Relaxed structures: Cd(0001) on Sc2Si2O7(111) (thortveitite structure)

The metal film is strained to fit the substrate, and the learned potential PET-MAD placed it. DFT then relaxed the substrate's upper half and the film's two nearest planes, with the rest of the film rigid.

The strained film alone (44 Cd atoms), relaxed in r2SCAN+rVV10:
44
Lattice="-0.7554 7.5202 0 -10.6838 0 0 0 0 30.8216" pbc="T T F"
Cd -0.317 1.542 16.436
Cd -8.156 2.228 16.433
Cd -5.311 2.917 16.423
Cd -2.466 3.601 16.443
Cd -10.305 4.284 16.432
Cd -7.462 4.963 16.445
Cd -4.614 5.654 16.441
Cd -6.008 0.177 16.477
Cd -3.16 0.866 16.455
Cd -1.768 6.337 16.46
Cd -9.609 7.016 16.461
Cd -1.476 0.375 19.303
Cd -9.318 1.06 19.306
Cd -6.471 1.744 19.289
Cd -3.627 2.427 19.301
Cd -0.781 3.107 19.284
Cd -8.619 3.793 19.29
Cd -5.773 4.475 19.294
Cd -2.93 5.16 19.294
Cd -10.767 5.842 19.305
Cd -7.922 6.527 19.307
Cd -5.079 7.211 19.296
Cd -6.032 0.171 22.093
Cd -3.187 0.855 22.093
Cd -0.342 1.538 22.093
Cd -8.181 2.222 22.093
Cd -5.336 2.905 22.093
Cd -2.49 3.589 22.093
Cd -10.329 4.273 22.093
Cd -7.484 4.956 22.093
Cd -4.639 5.64 22.093
Cd -1.794 6.324 22.093
Cd -9.633 7.007 22.093
Cd -1.523 0.399 24.879
Cd -9.361 1.082 24.879
Cd -6.516 1.766 24.879
Cd -3.671 2.45 24.879
Cd -0.826 3.133 24.879
Cd -8.665 3.817 24.879
Cd -5.82 4.501 24.879
Cd -2.974 5.184 24.879
Cd -10.813 5.868 24.879
Cd -7.968 6.552 24.879
Cd -5.123 7.235 24.879

The substrate's slab alone (42 O, 12 Sc and 12 Si atoms), relaxed in r2SCAN+rVV10:
66
Lattice="-0.7554 7.5202 0 -10.6838 0 0 0 0 30.8216" pbc="T T F"
O -9.61 7.024 5.5
O -4.269 7.024 5.5
O -10.452 3.63 5.749
O -5.11 3.63 5.749
Sc -9.013 4.913 6.073
Sc -3.671 4.913 6.073
O -6.438 1.321 6.229
O -1.097 1.321 6.229
Si -7.715 0.265 6.411
Si -2.373 0.265 6.411
O -7.659 3.629 6.473
O -2.317 3.629 6.473
Si -6.226 2.968 6.692
Si -0.884 2.968 6.692
O -7.567 6.455 6.745
O -2.225 6.455 6.745
Sc -11.091 7.149 7.118
Sc -5.749 7.149 7.118
O -8.723 0.955 7.489
O -3.381 0.955 7.489
O -9.992 5.547 7.778
O -4.65 5.547 7.778
O -5.74 2.961 8.274
O -0.398 2.961 8.274
O -5.489 0.275 9.023
O -0.147 0.275 9.023
Sc -9.435 1.953 9.075
Sc -4.093 1.953 9.075
O -8.478 3.898 9.331
O -3.136 3.898 9.331
Si -9.371 5.262 9.255
Si -4.029 5.262 9.255
O -8.425 6.495 9.672
O -3.083 6.495 9.672
Si -6.703 0.183 10.085
Si -1.361 0.183 10.085
O -7.589 1.541 10.067
O -2.247 1.541 10.067
Sc -6.67 3.432 10.147
Sc -1.328 3.432 10.147
O -10.658 5.114 10.26
O -5.316 5.114 10.26
O -10.342 2.437 11.008
O -5 2.437 11.008
O -6.836 7.368 11.55
O -1.495 7.368 11.55
O -7.365 4.392 11.81
O -2.023 4.392 11.81
Sc -11.116 5.73 12.193
Sc -5.774 5.73 12.193
O -9.28 6.417 12.511
O -3.938 6.417 12.511
Si -9.921 2.411 12.614
Si -4.579 2.411 12.614
O -8.535 1.682 12.892
O -3.193 1.682 12.892
Si -8.382 5.09 12.872
Si -3.04 5.09 12.872
O -9.668 4.05 13.07
O -4.326 4.05 13.07
Sc -7.122 0.452 13.236
Sc -1.78 0.452 13.236
O -5.751 1.812 13.53
O -0.409 1.812 13.53
O -7.259 5.862 13.799
O -1.917 5.862 13.799

The strained film alone (44 Cd atoms), relaxed in r2SCAN+rVV10:
44
Lattice="-0.7554 7.5202 0 -10.6838 0 0 0 0 30.8216" pbc="T T F"
Cd -5.978 0.223 15.968
Cd -3.133 0.907 15.968
Cd -0.288 1.591 15.968
Cd -8.126 2.274 15.968
Cd -5.281 2.958 15.968
Cd -2.436 3.642 15.968
Cd -10.275 4.325 15.968
Cd -7.43 5.009 15.968
Cd -4.585 5.693 15.968
Cd -1.74 6.376 15.968
Cd -9.578 7.06 15.968
Cd -1.421 0.411 18.854
Cd -9.259 1.095 18.854
Cd -6.414 1.778 18.854
Cd -3.569 2.462 18.854
Cd -0.724 3.146 18.854
Cd -8.563 3.829 18.854
Cd -5.718 4.513 18.854
Cd -2.873 5.197 18.854
Cd -10.711 5.88 18.854
Cd -7.866 6.564 18.854
Cd -5.021 7.248 18.854
Cd -5.967 0.207 21.675
Cd -3.122 0.891 21.675
Cd -0.277 1.574 21.675
Cd -8.116 2.258 21.675
Cd -5.271 2.942 21.675
Cd -2.426 3.625 21.675
Cd -10.264 4.309 21.675
Cd -7.419 4.993 21.675
Cd -4.574 5.676 21.675
Cd -1.729 6.36 21.675
Cd -9.568 7.043 21.675
Cd -1.458 0.435 24.46
Cd -9.296 1.119 24.46
Cd -6.451 1.802 24.46
Cd -3.606 2.486 24.46
Cd -0.761 3.169 24.46
Cd -8.6 3.853 24.46
Cd -5.755 4.537 24.46
Cd -2.91 5.22 24.46
Cd -10.748 5.904 24.46
Cd -7.903 6.588 24.46
Cd -5.058 7.271 24.46
